Relaxed surfaces of Co3NiAlSi3 (P1)

Miller indices refer to the conventional cell with roughly a = 6.2 Å, b = 6.2 Å, c = 6.3 Å, alpha = 60.4°, beta = 60.6°, gamma = 60.1°. A slab's termination, or an adsorbate's site, needn't be the most stable one. Unless it was free, the lattice is the bulk crystal's, which may come from another functional.

A (112) slab (8 Al, 24 Co, 8 Ni and 24 Si atoms), relaxed in r2SCAN with the first 24 atoms held:
64
Lattice="6.2387 0 0 0.0039 8.8564 0 0 0 26.2684" pbc="T T F"
Si 2.213 4.643 10.801
Co 1.645 6.81 11.409
Co 1.628 2.337 11.452
Co 0.033 0.218 11.724
Co 0.081 4.655 11.721
Ni 3.856 1.115 12.304
Si 5.708 2.487 12.325
Co 3.898 5.562 12.302
Si 5.748 6.901 12.36
Al 3.202 3.319 12.945
Al 3.204 7.728 12.963
Si 1.642 1.071 13.33
Si 1.678 5.556 13.305
Si 5.341 0.268 13.948
Ni 0.961 3.388 13.886
Si 5.294 4.682 13.911
Co 0.968 7.801 13.889
Co 4.773 2.436 14.557
Co 4.76 6.818 14.6
Co 3.209 0.28 14.868
Co 3.165 4.7 14.872
Co 0.787 1.188 15.45
Ni 0.749 5.597 15.452
Si 2.601 6.969 15.473
Si 1.526 1.054 7.103
Si 1.502 5.544 7.136
Ni 0.964 3.311 7.631
Co 0.97 7.757 7.649
Si 5.297 0.127 7.71
Si 5.251 4.54 7.707
Co 4.788 2.321 8.297
Co 4.773 6.709 8.327
Co 3.161 0.166 8.538
Co 3.115 4.592 8.532
Si 2.608 6.868 9.044
Si 2.64 2.427 9.07
Co 0.766 1.087 9.242
Ni 0.72 5.503 9.285
Al 0.076 3.244 9.823
Al 0.075 7.702 9.807
Si 4.752 1.077 10.148
Si 4.721 5.446 10.163
Co 4.062 3.326 10.74
Ni 4.062 7.756 10.743
Si 2.176 0.196 10.758
Si 2.628 2.52 15.529
Al 0.114 3.355 16.103
Al 0.123 7.798 16.101
Si 4.804 1.182 16.439
Si 4.768 5.558 16.462
Co 4.077 3.449 16.995
Ni 4.066 7.885 16.97
Si 2.132 0.326 17.213
Si 2.187 4.769 17.24
Co 1.683 2.479 17.763
Co 1.688 6.918 17.765
Co 6.215 0.292 17.977
Co 0.023 4.719 17.965
Ni 3.862 1.291 18.513
Si 5.786 2.528 18.545
Co 3.915 5.716 18.507
Si 5.798 6.946 18.583
Al 3.351 3.514 19.274
Al 3.375 7.904 19.264

A (231) slab (12 Al, 36 Co, 12 Ni and 36 Si atoms), relaxed in r2SCAN with the first 32 atoms held:
96
Lattice="8.8487 0 0 4.2903 9.9697 0 0 0 24.5413" pbc="T T F"
Co 8.863 3.921 10.983
Co 4.474 3.953 10.989
Si 12.396 8.945 10.953
Si 7.974 8.984 10.989
Co 3.609 1.305 11.148
Ni 8.032 1.307 11.133
Si 4.457 6.366 11.21
Si 8.841 6.334 11.258
Si 2.195 4.673 11.357
Si 6.626 4.734 11.372
Co 10.151 9.714 11.433
Co 5.687 9.71 11.483
Al 1.428 2.119 11.594
Al 5.84 2.122 11.617
Ni 11.126 7.127 11.582
Co 6.731 7.16 11.577
Si 3.64 2.953 12.924
Si 8.067 2.992 12.96
Co 4.398 7.899 12.955
Co 8.857 7.93 12.961
Ni 3.567 5.284 13.104
Co 7.993 5.282 13.12
Si 8.934 0.342 13.229
Si 4.551 0.374 13.181
Si 6.578 8.65 13.328
Si 11.01 8.711 13.344
Co 10.245 3.721 13.405
Co 6.824 1.168 13.549
Co 5.78 3.717 13.454
Ni 2.37 1.135 13.554
Al 5.812 6.096 13.566
Al 10.224 6.099 13.588
Si 3.613 1.053 7.092
Si 8.028 1.06 7.096
Co 4.383 6.059 7.192
Co 8.818 6.09 7.182
Ni 3.613 3.287 7.335
Co 8.027 3.272 7.342
Si 4.419 8.35 7.343
Si 8.898 8.381 7.311
Al 5.839 4.14 7.37
Al 10.242 4.134 7.404
Si 6.559 6.758 7.377
Si 10.991 6.754 7.419
Co 1.388 1.688 7.536
Co 5.778 1.695 7.58
Ni 6.641 9.167 7.607
Co 11.101 9.161 7.64
Si 8.009 4.949 8.924
Si 3.574 4.99 8.971
Co 4.396 9.922 9.045
Co 8.808 9.905 9.054
Si 8.935 2.418 9.221
Co 3.513 7.302 9.227
Ni 7.938 7.292 9.23
Si 4.471 2.375 9.277
Si 6.683 0.705 9.386
Si 2.255 0.763 9.397
Co 5.747 5.737 9.458
Co 10.14 5.716 9.515
Co 2.322 3.198 9.606
Ni 6.698 3.192 9.599
Al 5.762 8.106 9.631
Al 10.187 8.091 9.625
Co 4.486 1.905 14.913
Co 8.922 1.916 14.924
Si 8.032 6.944 14.892
Si 3.624 6.987 14.945
Ni 7.939 9.265 15.059
Co 12.353 9.267 15.068
Si 4.5 4.339 15.215
Si 8.965 4.345 15.175
Si 2.241 2.711 15.335
Si 6.661 2.653 15.332
Co 5.781 7.717 15.342
Co 10.189 7.697 15.393
Ni 6.79 5.11 15.523
Co 2.377 5.183 15.534
Al 1.455 0.113 15.587
Al 5.881 0.117 15.576
Co 8.929 5.944 16.841
Co 4.514 5.951 16.874
Si 3.644 1.048 17.05
Si 8.066 1.024 16.995
Co 3.623 3.334 16.976
Ni 8.047 3.339 16.999
Co 1.399 1.76 17.241
Co 5.83 1.77 17.248
Si 6.723 6.717 17.237
Si 4.522 8.329 17.193
Si 8.882 8.304 17.199
Si 11.129 6.678 17.282
Co 6.761 9.043 17.4
Ni 11.179 9.006 17.379
Al 10.304 4.121 17.643
Al 5.845 4.116 17.673
